Relaxed crystal structures

Cu3TiTe4 (P-43m), relaxed in r2SCAN+rVV10:
{"group": "P-43m", "cell": {"a": 5.862}, "sites": [["Cu", "3c", 0, 0.5, 0.5], ["Ti", "1b", 0.5, 0.5, 0.5], ["Te", "4e", 0.2397, 0.2397, 0.2397]]}

Cu2TiIn (Fm-3m), relaxed in r2SCAN+rVV10:
{"group": "Fm-3m", "cell": {"a": 6.174}, "sites": [["Ti", "4a", 0, 0, 0], ["In", "4b", 0.5, 0.5, 0.5], ["Cu", "8c", 0.25, 0.25, 0.25]]}

TiCu2Zn (Fm-3m), relaxed in r2SCAN+rVV10:
{"group": "Fm-3m", "cell": {"a": 5.911}, "sites": [["Ti", "4a", 0, 0, 0], ["Zn", "4b", 0.5, 0.5, 0.5], ["Cu", "8c", 0.25, 0.25, 0.25]]}

TiCuBe2 (Fm-3m), relaxed in r2SCAN+rVV10:
{"group": "Fm-3m", "cell": {"a": 5.567}, "sites": [["Ti", "4a", 0, 0, 0], ["Cu", "4b", 0.5, 0.5, 0.5], ["Be", "8c", 0.25, 0.25, 0.25]]}

TiCuBe2 (P4/mmm), relaxed in r2SCAN+rVV10:
{"group": "P4/mmm", "cell": {"a": 2.711, "c": 6.027}, "sites": [["Ti", "1a", 0, 0, 0], ["Cu", "1b", 0, 0, 0.5], ["Be", "2h", 0.5, 0.5, 0.2929]]}

TiCuSn (P63mc), relaxed in r2SCAN+rVV10:
{"group": "P6_3mc", "cell": {"a": 4.359, "c": 6.036}, "sites": [["Ti", "2a", 0, 0, 0], ["Sn", "2b", "1/3", "2/3", 0.2436], ["Cu", "2b", "1/3", "2/3", 0.7919]]}

TiCuSiAs (P4/nmm), relaxed in r2SCAN+rVV10:
{"group": "P4/nmm", "origin": 2, "cell": {"a": 3.526, "c": 9.288}, "sites": [["Ti", "2c", 0.25, 0.25, 0.2158], ["As", "2c", 0.25, 0.25, 0.6893], ["Si", "2a", 0.75, 0.25, 0], ["Cu", "2b", 0.75, 0.25, 0.5]]}

TiCu2Si2 (I4/mmm), relaxed in r2SCAN+rVV10:
{"group": "I4/mmm", "cell": {"a": 3.585, "c": 10.37}, "sites": [["Ti", "2a", 0, 0, 0], ["Cu", "4d", 0, 0.5, 0.25], ["Si", "4e", 0, 0, 0.3926]]}

Cu2TiGa (Fm-3m), relaxed in r2SCAN+rVV10:
{"group": "Fm-3m", "cell": {"a": 5.942}, "sites": [["Ti", "4a", 0, 0, 0], ["Ga", "4b", 0.5, 0.5, 0.5], ["Cu", "8c", 0.25, 0.25, 0.25]]}

TiCuGa (P63/mmc), relaxed in r2SCAN+rVV10:
{"group": "P6_3/mmc", "cell": {"a": 4.15, "c": 5.707}, "sites": [["Ti", "2a", 0, 0, 0], ["Ga", "2c", "1/3", "2/3", 0.25], ["Cu", "2d", "1/3", "2/3", 0.75]]}

Ti2TcCu (Fm-3m), relaxed in r2SCAN+rVV10:
{"group": "Fm-3m", "cell": {"a": 6.128}, "sites": [["Cu", "4a", 0, 0, 0], ["Tc", "4b", 0.5, 0.5, 0.5], ["Ti", "8c", 0.25, 0.25, 0.25]]}

TiCuGa2 (P4/mmm), relaxed in r2SCAN+rVV10:
{"group": "P4/mmm", "cell": {"a": 3.884, "c": 3.739}, "sites": [["Ti", "1a", 0, 0, 0], ["Cu", "1c", 0.5, 0.5, 0], ["Ga", "2e", 0, 0.5, 0.5]]}

TiCuGaSi (Pmmm), relaxed in r2SCAN+rVV10:
{"group": "Pmmm", "cell": {"a": 3.913, "b": 3.784, "c": 3.657}, "sites": [["Ti", "1a", 0, 0, 0], ["Cu", "1f", 0.5, 0.5, 0], ["Si", "1g", 0, 0.5, 0.5], ["Ga", "1d", 0.5, 0, 0.5]]}

TiCuZn2 (P4/mmm), relaxed in r2SCAN+rVV10:
{"group": "P4/mmm", "cell": {"a": 3.808, "c": 3.877}, "sites": [["Ti", "1a", 0, 0, 0], ["Cu", "1c", 0.5, 0.5, 0], ["Zn", "2e", 0, 0.5, 0.5]]}

TiNbCu2Ga4 (I4/mmm), relaxed in r2SCAN+rVV10:
{"group": "I4/mmm", "cell": {"a": 5.52, "c": 7.521}, "sites": [["Ti", "2a", 0, 0, 0], ["Nb", "2b", 0, 0, 0.5], ["Cu", "4c", 0, 0.5, 0], ["Ga", "8f", 0.25, 0.25, 0.25]]}
